Relaxed structures: Fm-3m Au(111) on Cmcm SrSn(001)

8 cells of Au(111) on 2 of SrSn(001), with [1-21] along [100]; the film is strained by +3.8% and +0.7% in the plane and −2.9% along its normal. The learned potential PET-MAD placed the film on the substrate, for up to three pairs of terminations. DFT then relaxed up to 6 Å on each side of the interface, with the rest of the substrate held and the rest of the film rigid, and the same atoms of each slab alone.

The interface (Au40Sn12Sr12), relaxed in r2SCAN+rVV10:
64
Lattice="5.0708 0 0 0 12.0675 0 0 0 38.4" pbc="T T F"
Sr 0.002 1.583 7.687
Sn 0.002 5.172 7.693
Sr 2.538 7.617 7.687
Sn 2.537 11.206 7.693
Sn 2.535 0.861 10.018
Sr 2.538 4.346 9.99
Sn 0 6.895 10.018
Sr 0.003 10.379 9.99
Sr 0 1.642 12.319
Sn 0 5.078 12.319
Sr 2.535 7.675 12.319
Sn 2.535 11.112 12.319
Sn 2.546 0.921 14.601
Sr 2.514 4.39 14.591
Sn 5.049 6.96 14.597
Sr 0.013 10.42 14.591
Sn 5.015 5.086 16.821
Sn 2.579 11.117 16.83
Sr 0.026 1.635 16.917
Sr 2.487 7.661 16.928
Sr 2.463 4.373 18.988
Sr 0.052 10.425 19.005
Sn 2.609 0.99 19.163
Sn 4.951 7.01 19.186
Au 1.732 6.736 21.136
Au 0.79 0.706 21.167
Au 3.725 2.45 21.347
Au 4.181 5.418 21.346
Au 3.859 8.54 21.335
Au 3.366 11.455 21.354
Au 1.24 3.687 21.619
Au 1.29 9.654 21.605
Au 2.895 0.836 23.746
Au 3.085 3.862 23.728
Au 2.981 6.826 23.682
Au 0.398 11.389 23.684
Au 0.392 2.194 23.784
Au 0.516 5.347 23.799
Au 0.419 8.242 23.783
Au 3.039 9.869 23.792
Au 4.698 0.779 26.059
Au 2.163 2.287 26.059
Au 4.698 3.796 26.059
Au 2.163 5.304 26.059
Au 4.698 6.813 26.059
Au 2.163 8.321 26.059
Au 4.698 9.83 26.059
Au 2.163 11.338 26.059
Au 1.331 0.775 28.353
Au 3.866 2.284 28.353
Au 1.331 3.792 28.353
Au 3.866 5.3 28.353
Au 1.331 6.809 28.353
Au 3.866 8.317 28.353
Au 1.331 9.826 28.353
Au 3.866 11.334 28.353
Au 3.032 0.775 30.697
Au 0.497 2.284 30.697
Au 3.032 3.792 30.697
Au 0.497 5.301 30.697
Au 3.032 6.809 30.697
Au 0.497 8.318 30.697
Au 3.032 9.826 30.697
Au 0.497 11.335 30.697

The strained slab of Fm-3m Au(111) alone (Au40), relaxed in r2SCAN+rVV10:
40
Lattice="5.0708 0 0 0 12.0675 0 0 0 22.4" pbc="T T F"
Au 1.284 0.803 6.6
Au 3.82 2.314 6.601
Au 1.283 3.823 6.6
Au 3.818 5.332 6.6
Au 1.283 6.842 6.599
Au 3.819 8.347 6.599
Au 1.282 9.855 6.599
Au 3.818 11.363 6.6
Au 3.004 0.803 8.906
Au 0.469 2.311 8.906
Au 3.004 3.821 8.906
Au 0.468 5.33 8.905
Au 3.003 6.838 8.906
Au 0.467 8.345 8.906
Au 3.003 9.854 8.906
Au 0.468 11.362 8.906
Au 4.704 0.802 11.2
Au 2.168 2.311 11.2
Au 4.704 3.819 11.2
Au 2.168 5.328 11.2
Au 4.704 6.836 11.2
Au 2.168 8.345 11.2
Au 4.704 9.853 11.2
Au 2.168 11.362 11.2
Au 1.336 0.799 13.494
Au 3.871 2.307 13.494
Au 1.336 3.816 13.494
Au 3.871 5.324 13.494
Au 1.336 6.832 13.494
Au 3.871 8.341 13.494
Au 1.336 9.849 13.494
Au 3.871 11.358 13.494
Au 3.038 0.799 15.838
Au 0.502 2.307 15.838
Au 3.038 3.816 15.838
Au 0.502 5.324 15.838
Au 3.038 6.833 15.838
Au 0.502 8.341 15.838
Au 3.038 9.85 15.838
Au 0.502 11.358 15.838
